Relaxed structures from a DFT study of these cases:
- an O vacancy with added H near the interface of amorphous Al2O3 on amorphous InGaZn4O7
- an O vacancy near the interface of amorphous Al2O3 on amorphous InGaZn4O7

They can include metastable forms and reference structures, such as a clean host or a free molecule. Learned potentials proposed many of the starting structures, and made any amorphous part.

A periodic cell (Al52Ga11HIn11O154Zn44, charge +1), relaxed in r2SCAN:
273
Lattice="11 0 0 0 11 0 0 0 25.5228" pbc="T T T"
O 2.198 0.339 0.009
Al 3.639 1.372 0.043
Zn 3.595 4.413 0.036
Zn 0.566 1.338 0.181
O 5.563 3.925 0.171
O 8.569 7.758 0.161
Al 10.704 4.585 0.37
Zn 2.257 6.978 0.387
Zn 10.524 7.911 0.383
Zn 5.097 8.652 0.373
Ga 6.667 0.521 0.511
O 7.022 9.751 0.575
In 7.579 5.824 0.665
O 3.226 8.864 0.788
Zn 8.633 2.355 1.427
O 3.034 5.61 1.442
O 6.031 7.215 1.418
O 3.977 1.923 1.698
O 10.433 1.59 1.817
O 0.923 7.606 2.047
O 6.885 1.389 2.124
O 7.804 4.017 2.14
In 7.748 8.467 2.106
O 10.893 4.493 2.161
In 5.749 3.228 2.251
Zn 4.487 6.547 2.378
Zn 1.401 5.701 2.594
O 8.699 6.629 2.571
Zn 2.37 8.92 2.615
Zn 10.694 10.908 2.715
O 9.556 9.37 2.917
Ga 3.053 0.999 3.016
O 1.671 10.727 2.991
Zn 0.317 2.793 3.174
O 4.957 4.918 3.328
Zn 10.507 7.672 3.422
O 3.823 7.95 3.594
O 6.96 9.616 3.639
In 8.968 4.912 3.729
O 4.389 0.041 3.832
Zn 6.307 0.651 3.849
O 2.166 2.455 3.818
O 5.514 2.557 4.388
O 2.09 5.464 4.44
Zn 5.255 9.016 4.43
In 3.519 3.836 4.616
Ga 8.654 10.043 4.556
O 10.273 0.182 4.745
O 10.184 3.362 4.745
O 1.028 8.467 4.748
Zn 5.782 5.772 4.85
O 10.237 6.299 4.906
Zn 2.668 7.325 5.048
Zn 1.075 10.412 5.019
O 7.677 0.456 5.354
O 7.658 5.201 5.473
O 6.185 7.465 5.581
Zn 4.244 0.546 5.713
In 0.49 4.807 5.701
O 8.932 8.61 5.727
Zn 9.408 1.598 5.879
O 4.7 4.647 6.119
O 2.389 0.231 6.183
In 6.412 3.249 6.221
Ga 7.895 7.074 6.162
O 5.073 9.832 6.194
In 10.833 7.942 6.404
O 1.842 3.553 6.686
O 3.229 7.762 6.837
Zn 6.627 10.862 6.905
Zn 1.471 1.639 7.018
O 5.34 1.513 7.06
O 8.135 2.453 7.164
Zn 5.202 8.247 7.287
H 8.682 4.752 7.421
O 0.633 6.204 7.384
Zn 2.696 9.619 7.421
O 0.734 9.374 7.547
O 10.655 1.435 7.57
Zn 4.652 5.144 7.984
Zn 2.362 6.83 8.255
O 6.227 4.057 8.351
O 8.942 4.801 8.358
Zn 9.738 2.855 8.527
Ga 1.967 3.8 8.54
O 5.528 6.805 8.533
O 6.728 9.722 8.459
Zn 4.178 1.13 8.577
Zn 10.989 10.778 8.599
Zn 6.916 2.292 8.782
In 8.328 8.425 8.762
O 2.505 2.074 8.895
Zn 10.509 5.793 8.944
O 3.821 10.246 8.894
O 3.083 5.105 9.133
Zn 7.163 5.559 9.097
O 0.339 3.972 9.403
O 9.436 10.064 9.633
O 5.628 1.377 9.934
O 2.447 7.659 9.941
O 8.559 2.149 10.036
Zn 5.74 10.251 10.12
O 1.148 10.909 10.198
O 7.556 7.057 10.294
O 10.5 7.002 10.391
Zn 5.486 7.335 10.381
Ga 8.582 0.36 10.72
In 2.849 9.6 10.681
In 2.067 1.648 10.971
Ga 1.152 7.229 11.144
Zn 3.472 5.084 11.231
O 4.8 8.885 11.277
Zn 10.747 9.907 11.325
Ga 5.306 2.415 11.408
Ga 8.3 3.392 11.426
O 6.541 3.842 11.371
Zn 0.355 4.372 11.379
O 7.142 10.579 11.438
O 3.632 3.158 11.476
O 9.46 4.771 11.649
Zn 8.922 7.04 11.684
O 3.433 0.307 11.835
O 4.951 6.149 11.915
O 9.873 0.494 12.004
O 1.192 8.819 12.048
O 1.696 5.689 12.069
O 0.721 2.661 12.184
O 9.379 8.724 12.607
Zn 6.424 5.286 12.799
O 8.395 2.439 13.017
Zn 4.744 7.849 12.997
Zn 7.72 9.658 13.017
Ga 10.204 1.921 13.143
O 5.546 1.616 13.165
Al 4.052 0.493 13.449
O 8.019 6.253 13.509
Zn 9.671 5.274 13.669
Zn 10.989 8.607 13.674
O 2.996 7.499 13.844
Al 1.977 6.036 14.005
Zn 1.571 2.671 14.148
Zn 4.292 3.211 14.125
O 0.165 6.663 14.127
O 6.383 8.354 14.079
Ga 7.01 2.318 14.22
O 2.733 4.399 14.214
O 10.469 3.709 14.337
O 6.197 4.051 14.341
O 4.218 9.939 14.344
O 0.202 1.202 14.428
O 3.152 1.61 14.363
O 7.192 10.705 14.614
O 1.23 9.588 14.85
Al 7.605 7.307 14.926
Al 2.847 8.864 14.945
Al 5.793 9.771 15.26
Al 0.365 10.964 15.581
O 7.773 1.882 15.838
O 9.115 7.79 15.784
O 1.724 5.979 15.894
Al 8.12 0.173 16.023
O 4.315 5.696 15.992
Al 0.093 6.73 15.976
O 9.697 10.395 15.96
Al 10.722 3.768 16.072
Al 2.905 4.469 16.127
Al 5.881 4.783 16.061
O 1.459 3.249 16.23
O 4.606 3.242 16.164
O 6.804 6.388 16.168
O 10.068 5.403 16.537
O 5.32 0.152 16.563
O 3.183 8.361 16.589
O 6.423 8.911 16.687
O 7.371 4.172 17.006
Al 9.729 8.939 16.979
O 0.88 0.53 17.08
Al 4.836 1.782 17.126
O 0.328 8.164 17.065
O 9.832 2.879 17.241
Al 3.551 6.496 17.43
Al 1.606 1.998 17.516
Al 8.566 5.347 17.549
Al 7.946 2.549 17.563
O 7.731 0.007 17.76
Al 6.44 7.453 17.773
Al 1.915 8.623 17.84
O 3.274 1.536 17.935
O 3.03 4.745 17.903
Al 6.079 10.243 17.99
O 6.161 2.334 18.226
O 5.07 6.507 18.416
O 7.816 6.615 18.533
O 2.454 7.19 18.644
O 9.48 9.424 18.669
O 2.224 10.024 18.826
O 1.094 2.947 18.91
O 8.79 1.907 19.11
Al 10.208 3.074 19.106
O 9.186 4.58 19.102
O 5.946 8.801 19.056
Al 3.325 0.337 19.242
O 5.087 0.132 19.327
Al 8.945 0.142 19.254
Al 2.501 4.186 19.465
Al 5.745 3.112 19.734
O 3.944 3.131 20.091
O 6.479 4.702 20.067
O 1.148 5.293 20.083
Al 5.211 5.938 20.089
O 0.738 8.405 20.135
Al 10.011 8.507 20.068
Al 8.198 5.629 20.161
O 10.68 0.251 20.26
Al 2.042 6.96 20.349
Al 1.191 10.14 20.418
O 9.331 7.005 20.471
O 3.585 5.6 20.641
Al 5.039 8.657 20.577
O 7.753 10.803 20.565
O 2.449 0.428 20.782
Al 6.104 0.359 20.864
O 10.55 3.027 20.944
O 3.311 8.354 20.99
O 5.895 2.08 21.156
O 5.868 7.173 21.188
Al 0.589 4.354 21.435
Al 10.754 1.427 21.673
O 9.54 9.197 21.651
O 5.306 9.998 21.668
Al 4.234 2.653 21.848
O 8.396 5.552 22.04
O 2.217 3.754 22.054
O 1.844 6.649 22.152
Al 9.04 7.302 22.201
Al 8.407 10.485 22.235
O 0.967 10.069 22.353
O 9.242 1.13 22.524
Al 3.305 5.352 22.516
Al 2.36 0.324 22.578
O 3.963 1.16 22.773
O 4.731 4.101 22.813
Al 2.981 8.085 22.764
O 1.075 1.617 22.948
O 6.848 0.332 23.013
O 10.81 4.807 22.977
O 7.641 7.963 22.996
Al 5.987 7.236 23.084
O 4.224 6.846 23.168
O 10.448 7.501 23.29
O 7.573 3.386 23.397
Al 8.979 4.582 23.356
Al 10.628 9.324 23.368
Al 5.081 10.584 23.394
O 3.267 9.861 23.5
Al 7.917 1.667 23.559
Al 0.836 6.36 23.669
Al 1.662 3.275 23.785
O 8.979 9.958 23.902
Al 6.066 4.234 23.988
O 2.296 5.103 24.095
O 5.767 8.882 24.098
O 6.561 5.897 24.201
O 1.949 7.877 24.244
Al 7.709 8.903 24.553
O 3.054 2.759 24.753
Al 2.138 9.588 25.022
O 5.066 0.433 25.094
O 0.421 3.172 25.121
O 9.088 4.72 25.15
O 0.312 9.568 25.085
O 8.04 1.503 25.291
O 0.351 6.148 25.431

A periodic cell (Al52Ga11HIn11O154Zn44, charge +2, net moment 1 μB), relaxed in r2SCAN:
273
Lattice="11 0 0 0 11 0 0 0 25.5228" pbc="T T T"
O 2.163 0.296 0.005
Al 3.608 1.321 0.043
Zn 3.57 4.391 0.03
O 5.566 3.951 0.144
Zn 0.539 1.311 0.186
Al 10.63 4.572 0.324
Zn 2.244 6.918 0.335
O 8.516 7.629 0.277
Zn 10.506 7.882 0.404
Zn 5.055 8.597 0.367
Ga 6.644 0.468 0.501
In 7.332 5.68 0.51
O 6.993 9.691 0.594
O 3.183 8.801 0.782
Zn 8.624 2.294 1.389
O 2.969 5.574 1.437
O 5.991 7.137 1.422
O 3.984 1.829 1.703
O 10.426 1.55 1.841
O 7.747 4.029 2.01
O 6.892 1.367 2.108
O 10.774 4.492 2.139
O 0.845 7.566 2.089
In 7.72 8.434 2.137
In 5.684 3.146 2.275
Zn 4.435 6.476 2.393
Zn 1.347 5.675 2.592
Zn 2.353 8.856 2.614
Zn 10.757 10.896 2.819
O 9.557 9.375 2.967
Ga 3.093 0.907 3.058
O 1.708 10.648 3.066
Zn 0.375 2.737 3.159
O 8.524 6.803 3.241
O 4.823 4.789 3.296
In 9.023 4.691 3.568
Zn 10.555 7.722 3.556
O 3.795 7.884 3.612
O 6.986 9.579 3.701
Zn 6.398 0.582 3.83
O 2.186 2.384 3.806
O 4.463 10.931 3.821
Zn 5.224 8.998 4.419
O 5.479 2.423 4.462
O 1.946 5.43 4.462
Ga 8.72 10.013 4.62
O 10.255 3.307 4.711
In 3.408 3.812 4.705
O 10.363 0.111 4.847
Zn 5.727 5.671 4.766
O 0.994 8.396 4.843
O 7.58 4.945 5.136
O 10.068 6.282 5.149
Ga 8.152 6.897 5.138
Zn 2.634 7.249 5.07
Zn 1.158 10.355 5.224
O 7.756 0.444 5.357
O 6.338 7.349 5.399
Zn 4.445 0.652 5.656
In 0.391 4.789 5.817
Zn 9.522 1.585 5.912
O 8.906 8.548 5.857
O 4.695 4.636 6.093
O 2.604 0.305 6.177
In 6.53 3.26 6.174
O 5.099 9.739 6.282
In 10.86 7.997 6.585
O 1.914 3.605 6.691
O 3.325 7.68 6.825
Zn 6.691 10.784 6.885
Zn 1.613 1.668 7.003
O 5.566 1.421 7.133
O 8.287 2.509 7.148
Zn 5.408 7.975 7.088
H 8.035 8.95 7.226
Zn 3.071 9.634 7.336
O 0.933 9.552 7.44
O 0.546 6.206 7.523
O 10.808 1.538 7.598
Zn 4.686 5.106 7.962
O 7.478 9.305 7.97
O 6.241 4.003 8.242
Zn 2.361 6.834 8.238
Zn 9.766 2.938 8.508
O 5.639 6.754 8.548
Zn 4.31 1.184 8.587
Ga 2.036 3.84 8.558
Zn 0.2 10.888 8.62
Zn 7.04 2.306 8.732
O 2.68 2.153 8.941
O 3.998 10.296 8.973
O 3.146 5.168 9.142
Zn 7.17 5.538 9.078
Zn 10.398 5.719 9.085
O 8.841 4.613 9.286
O 0.454 4.006 9.47
In 8.462 8.741 9.792
O 9.698 10.375 9.785
O 2.329 7.734 9.888
O 5.772 1.453 10.01
O 8.614 2.163 10.071
O 10.343 7.282 10.235
O 1.285 0.071 10.302
Zn 5.481 7.357 10.381
O 7.506 7.063 10.487
Zn 5.475 10.542 10.592
In 2.839 9.61 10.651
Ga 8.636 0.53 10.857
In 2.279 1.774 11.04
Ga 8.48 3.764 11.108
Ga 1.002 7.348 11.077
O 7.347 10.214 11.12
Zn 3.434 5.22 11.206
O 6.658 4.066 11.267
O 4.757 8.865 11.321
Ga 5.48 2.633 11.39
Zn 0.491 4.387 11.448
Zn 10.928 10.264 11.522
O 3.768 3.297 11.568
O 3.709 0.327 11.727
O 9.678 4.983 11.847
O 4.929 6.194 11.933
Zn 8.949 6.881 11.855
O 1.666 5.85 12.042
O 1.174 8.9 12.047
O 0.742 2.64 12.181
O 9.682 0.466 12.345
O 9.361 8.657 12.594
Zn 6.445 5.372 12.781
O 8.439 2.732 12.855
Zn 4.717 7.837 13.042
O 5.723 1.644 13.061
Zn 7.78 9.628 13.053
Ga 10.166 2.076 13.219
Al 4.214 0.558 13.393
O 8 6.238 13.63
Zn 10.964 8.61 13.681
Zn 9.665 5.295 13.848
O 2.975 7.561 13.877
Zn 4.276 3.345 14.001
Al 1.967 6.106 14.047
Ga 7.111 2.482 14.113
O 6.347 8.345 14.091
O 3.221 1.7 14.15
Zn 1.579 2.672 14.181
O 2.663 4.449 14.21
O 0.174 6.698 14.213
O 6.145 4.11 14.3
O 4.223 10.009 14.316
O 0.218 1.249 14.429
O 10.48 3.709 14.407
O 7.175 10.673 14.566
O 1.203 9.635 14.819
Al 2.832 8.954 14.938
Al 7.555 7.332 14.991
Al 5.773 9.773 15.257
Al 0.332 10.993 15.567
O 7.794 1.912 15.735
O 9.059 7.809 15.831
O 9.67 10.413 15.925
Al 8.098 0.201 15.959
Al 5.856 4.79 16.05
O 4.298 5.7 15.983
O 1.764 6.019 15.971
O 4.552 3.246 16.112
Al 10.735 3.765 16.134
Al 2.923 4.442 16.133
Al 0.127 6.74 16.053
O 1.47 3.238 16.249
O 6.764 6.389 16.214
O 5.313 0.167 16.536
O 10.071 5.41 16.568
O 3.167 8.441 16.579
O 6.414 8.922 16.683
O 7.367 4.156 16.956
Al 9.7 8.976 16.975
O 0.861 0.516 17.078
Al 4.805 1.794 17.086
O 0.307 8.216 17.067
O 9.818 2.849 17.252
Al 3.482 6.495 17.401
Al 1.581 1.981 17.537
Al 7.923 2.525 17.531
Al 8.524 5.355 17.54
O 7.716 0.068 17.71
Al 6.396 7.466 17.787
Al 1.903 8.667 17.827
O 3.256 1.524 17.915
O 3.031 4.73 17.911
Al 6.069 10.267 17.974
O 6.126 2.346 18.186
O 4.999 6.55 18.414
O 7.756 6.598 18.548
O 2.389 7.199 18.613
O 9.43 9.441 18.667
O 2.205 10.041 18.846
O 1.058 2.936 18.92
O 5.936 8.825 19.047
O 8.738 1.916 19.121
Al 10.162 3.066 19.117
O 9.149 4.576 19.088
O 5.071 0.139 19.322
Al 8.916 0.154 19.253
Al 3.31 0.355 19.253
Al 2.476 4.182 19.466
Al 5.705 3.089 19.716
O 6.422 4.685 20.045
O 3.897 3.087 20.074
O 1.102 5.281 20.066
Al 8.154 5.621 20.142
Al 5.161 5.926 20.061
O 0.693 8.409 20.136
Al 9.965 8.514 20.063
O 10.651 0.244 20.262
Al 1.981 6.956 20.321
Al 1.165 10.138 20.419
O 9.292 7.003 20.457
Al 4.994 8.648 20.545
O 3.539 5.569 20.618
O 7.73 10.789 20.563
O 2.424 0.43 20.797
Al 6.081 0.337 20.867
O 10.501 3.01 20.957
O 3.267 8.336 20.966
O 5.855 2.058 21.144
O 5.826 7.166 21.16
Al 0.551 4.339 21.422
Al 10.724 1.407 21.682
O 9.5 9.175 21.664
O 5.269 9.971 21.659
Al 4.181 2.604 21.819
O 2.166 3.732 22.046
O 8.364 5.521 22.004
O 1.796 6.627 22.131
Al 9.008 7.271 22.189
Al 8.368 10.451 22.245
O 0.932 10.051 22.362
O 9.222 1.081 22.542
Al 3.254 5.328 22.489
Al 2.325 0.301 22.591
Al 2.933 8.064 22.737
O 3.93 1.135 22.791
O 4.659 4.054 22.776
O 6.811 0.302 22.997
O 1.043 1.597 22.963
O 10.775 4.789 22.969
Al 5.932 7.223 23.036
O 7.616 7.891 23.03
O 4.173 6.827 23.136
Al 8.945 4.543 23.306
O 10.404 7.473 23.293
O 7.532 3.345 23.358
Al 10.588 9.294 23.371
Al 5.047 10.548 23.387
Al 7.881 1.633 23.543
O 3.235 9.828 23.497
Al 0.792 6.338 23.651
Al 1.631 3.25 23.787
Al 6.003 4.168 23.903
O 8.927 9.896 23.928
O 2.265 5.08 24.087
O 6.467 5.84 24.093
O 5.739 8.841 24.1
O 1.906 7.849 24.223
Al 7.683 8.819 24.586
O 3.016 2.73 24.785
Al 2.098 9.546 25.016
O 5.041 0.387 25.092
O 0.378 3.152 25.126
O 9.022 4.719 25.094
O 0.271 9.524 25.092
O 8.003 1.46 25.27
O 0.319 6.125 25.426

A periodic cell (Al52Ga11HIn11O154Zn44, net moment 1 μB), relaxed in r2SCAN:
273
Lattice="11 0 0 0 11 0 0 0 25.5228" pbc="T T T"
Al 3.599 1.331 0.045
Zn 3.546 4.37 0.047
Zn 0.534 1.307 0.228
O 5.49 3.864 0.162
O 8.544 7.744 0.171
Al 10.657 4.557 0.338
Zn 2.226 6.948 0.375
Zn 10.493 7.878 0.441
Zn 5.066 8.613 0.386
Ga 6.619 0.473 0.51
O 6.983 9.704 0.598
In 7.533 5.789 0.663
O 3.18 8.822 0.788
Zn 8.604 2.256 1.428
O 2.962 5.576 1.437
O 5.976 7.179 1.428
O 3.939 1.839 1.704
O 10.402 1.5 1.852
O 7.722 3.922 2.037
O 6.856 1.324 2.125
O 10.826 4.437 2.128
O 0.848 7.577 2.089
In 7.731 8.417 2.141
In 5.67 3.143 2.285
Zn 4.443 6.472 2.38
O 8.628 6.534 2.512
Zn 1.329 5.664 2.581
Zn 2.351 8.864 2.632
Zn 10.69 10.857 2.858
O 9.526 9.298 3.042
Ga 3.055 0.914 3.063
O 1.665 10.647 3.061
Zn 0.325 2.745 3.17
O 4.818 4.808 3.319
In 8.938 4.76 3.581
Zn 10.513 7.645 3.554
O 3.779 7.865 3.621
O 6.965 9.521 3.716
Zn 6.369 0.531 3.833
O 2.147 2.394 3.806
O 4.429 10.912 3.777
O 5.432 2.408 4.44
Zn 5.207 8.967 4.44
O 1.894 5.456 4.459
O 10.189 3.334 4.706
In 3.366 3.836 4.698
Ga 8.663 9.927 4.707
Zn 5.695 5.739 4.792
O 10.303 0.09 4.863
O 0.954 8.386 4.851
O 9.889 6.3 4.992
Zn 2.61 7.258 5.089
O 7.506 4.942 5.159
Zn 1.132 10.365 5.193
O 7.691 0.389 5.39
O 6.349 7.362 5.523
Zn 4.419 0.677 5.617
In 0.31 4.846 5.78
Zn 9.464 1.576 5.901
Ga 8.108 6.758 5.862
O 8.896 8.578 6.007
O 2.561 0.356 6.111
O 4.647 4.65 6.091
In 6.47 3.251 6.156
O 5.014 9.776 6.232
In 10.843 8.098 6.624
O 1.846 3.65 6.673
O 3.292 7.702 6.834
Zn 1.559 1.709 6.932
Zn 6.653 10.766 6.931
O 5.499 1.46 7.101
O 8.243 2.503 7.128
Zn 5.425 8.12 7.21
Zn 3.035 9.668 7.286
O 0.946 9.62 7.434
O 0.471 6.255 7.475
H 8.323 6.437 7.455
O 10.773 1.558 7.58
Zn 4.675 5.115 7.965
O 6.255 4.037 8.21
Zn 2.344 6.853 8.241
O 6.755 9.582 8.443
Zn 9.721 2.938 8.487
Ga 2.003 3.857 8.535
O 5.6 6.75 8.543
Zn 4.262 1.237 8.562
Zn 0.184 10.931 8.618
Zn 7 2.322 8.728
Zn 7.293 5.644 8.783
O 2.623 2.169 8.926
O 3.89 10.354 8.928
O 3.121 5.171 9.14
Zn 10.384 5.716 9.086
O 8.837 4.579 9.304
O 0.446 4.02 9.479
In 8.262 8.828 9.633
O 9.646 10.334 9.718
O 2.393 7.753 9.893
O 5.741 1.407 9.965
O 8.589 2.142 10.059
Zn 5.665 10.307 10.058
O 1.231 0.046 10.286
O 10.442 7.227 10.272
O 7.562 7.07 10.406
Zn 5.509 7.294 10.377
In 2.878 9.653 10.669
Ga 8.646 0.519 10.862
In 2.214 1.763 11.008
Ga 8.446 3.764 11.074
Ga 1.091 7.326 11.087
Zn 3.476 5.169 11.198
O 4.819 8.889 11.241
O 7.357 10.244 11.194
O 6.629 3.978 11.322
Ga 5.461 2.53 11.384
Zn 0.476 4.412 11.443
Zn 10.88 10.136 11.458
O 3.766 3.253 11.582
O 3.545 0.346 11.807
O 9.654 4.97 11.84
Zn 9.008 6.933 11.761
O 4.945 6.189 11.943
O 1.719 5.823 12.066
O 1.214 8.879 12.063
O 0.764 2.677 12.212
O 9.77 0.474 12.288
O 9.403 8.665 12.627
Zn 6.466 5.344 12.767
O 8.451 2.689 12.857
Zn 4.737 7.889 12.977
Zn 7.775 9.613 13.035
O 5.697 1.623 13.094
Ga 10.189 2.072 13.2
Al 4.176 0.552 13.409
O 8.007 6.255 13.601
Zn 0.01 8.607 13.686
Zn 9.668 5.313 13.811
O 3.016 7.556 13.878
Zn 4.306 3.318 13.995
Al 2.011 6.096 14.032
Ga 7.121 2.46 14.104
O 6.355 8.347 14.09
Zn 1.616 2.661 14.173
O 2.706 4.441 14.229
O 0.215 6.69 14.225
O 3.255 1.682 14.289
O 6.172 4.098 14.313
O 4.239 9.996 14.323
O 10.482 3.736 14.402
O 0.217 1.276 14.455
O 7.209 10.658 14.585
O 1.236 9.642 14.837
Al 2.86 8.943 14.941
Al 7.567 7.327 14.97
Al 5.793 9.772 15.252
Al 0.361 0.004 15.571
O 7.802 1.907 15.747
O 9.049 7.824 15.833
O 9.703 10.422 15.943
Al 8.124 0.198 15.966
Al 5.88 4.787 16.048
O 4.33 5.706 15.999
O 1.813 6.023 15.985
O 4.585 3.263 16.138
Al 10.751 3.774 16.119
Al 2.961 4.437 16.14
Al 0.177 6.726 16.055
O 6.798 6.386 16.216
O 1.486 3.253 16.253
O 5.327 0.168 16.542
O 10.102 5.422 16.586
O 3.182 8.435 16.588
O 6.383 8.912 16.693
O 7.389 4.163 16.964
Al 9.718 8.97 16.969
O 0.886 0.53 17.085
Al 4.823 1.794 17.083
O 0.325 8.207 17.066
O 9.839 2.864 17.247
Al 3.494 6.494 17.403
Al 1.604 1.996 17.535
Al 7.945 2.537 17.524
Al 8.54 5.371 17.538
O 7.73 0.037 17.713
Al 6.406 7.463 17.789
Al 1.918 8.662 17.83
O 3.277 1.532 17.924
O 3.053 4.726 17.926
Al 6.074 10.259 17.978
O 6.15 2.34 18.187
O 5.011 6.554 18.428
O 7.769 6.604 18.558
O 2.405 7.199 18.621
O 9.456 9.432 18.665
O 2.216 10.039 18.844
O 1.079 2.94 18.925
O 8.762 1.911 19.102
Al 10.181 3.074 19.107
O 9.157 4.579 19.089
O 5.959 8.823 19.067
Al 8.927 0.148 19.242
O 5.082 0.141 19.327
Al 3.322 0.352 19.254
Al 2.496 4.186 19.486
Al 5.725 3.087 19.712
O 6.438 4.684 20.041
O 3.924 3.091 20.094
O 1.113 5.292 20.065
Al 8.164 5.621 20.149
Al 5.173 5.922 20.072
O 0.71 8.41 20.138
Al 9.982 8.503 20.062
O 10.657 0.253 20.258
Al 2.002 6.958 20.331
Al 1.168 10.143 20.421
O 9.318 6.99 20.464
O 3.551 5.565 20.627
Al 5.02 8.634 20.564
O 7.739 10.798 20.552
O 2.431 0.424 20.791
Al 6.092 0.339 20.877
O 10.511 3.026 20.942
O 3.29 8.325 20.976
O 5.893 2.066 21.143
O 5.839 7.148 21.18
Al 0.551 4.359 21.424
O 9.504 9.181 21.645
Al 10.724 1.425 21.671
O 5.278 9.971 21.659
Al 4.24 2.619 21.841
O 2.167 3.751 22.038
O 8.351 5.536 22.019
O 1.812 6.629 22.139
Al 9.01 7.286 22.191
Al 8.387 10.474 22.228
O 0.932 10.059 22.358
O 9.214 1.119 22.523
Al 3.265 5.321 22.508
Al 2.332 0.309 22.585
O 3.948 1.134 22.767
O 4.694 4.072 22.806
Al 2.954 8.057 22.751
O 1.049 1.606 22.931
O 6.814 0.313 22.982
O 10.766 4.801 22.964
O 7.613 7.926 23.006
Al 5.956 7.205 23.083
O 4.192 6.816 23.154
Al 8.93 4.567 23.337
O 10.418 7.481 23.275
O 7.529 3.364 23.393
Al 10.596 9.299 23.379
Al 5.048 10.547 23.389
O 3.237 9.832 23.49
Al 7.877 1.647 23.553
Al 0.8 6.342 23.662
Al 1.623 3.245 23.775
O 8.941 9.937 23.897
Al 6.014 4.199 24
O 2.259 5.073 24.087
O 5.736 8.855 24.099
O 6.513 5.863 24.203
O 1.921 7.847 24.23
Al 7.682 8.873 24.563
O 3.003 2.717 24.755
Al 2.099 9.552 25.018
O 5.027 0.393 25.082
O 0.373 3.132 25.109
O 9.052 4.719 25.116
O 0.276 9.519 25.09
O 7.99 1.449 25.277
O 0.323 6.125 25.428
O 2.155 0.303 25.508
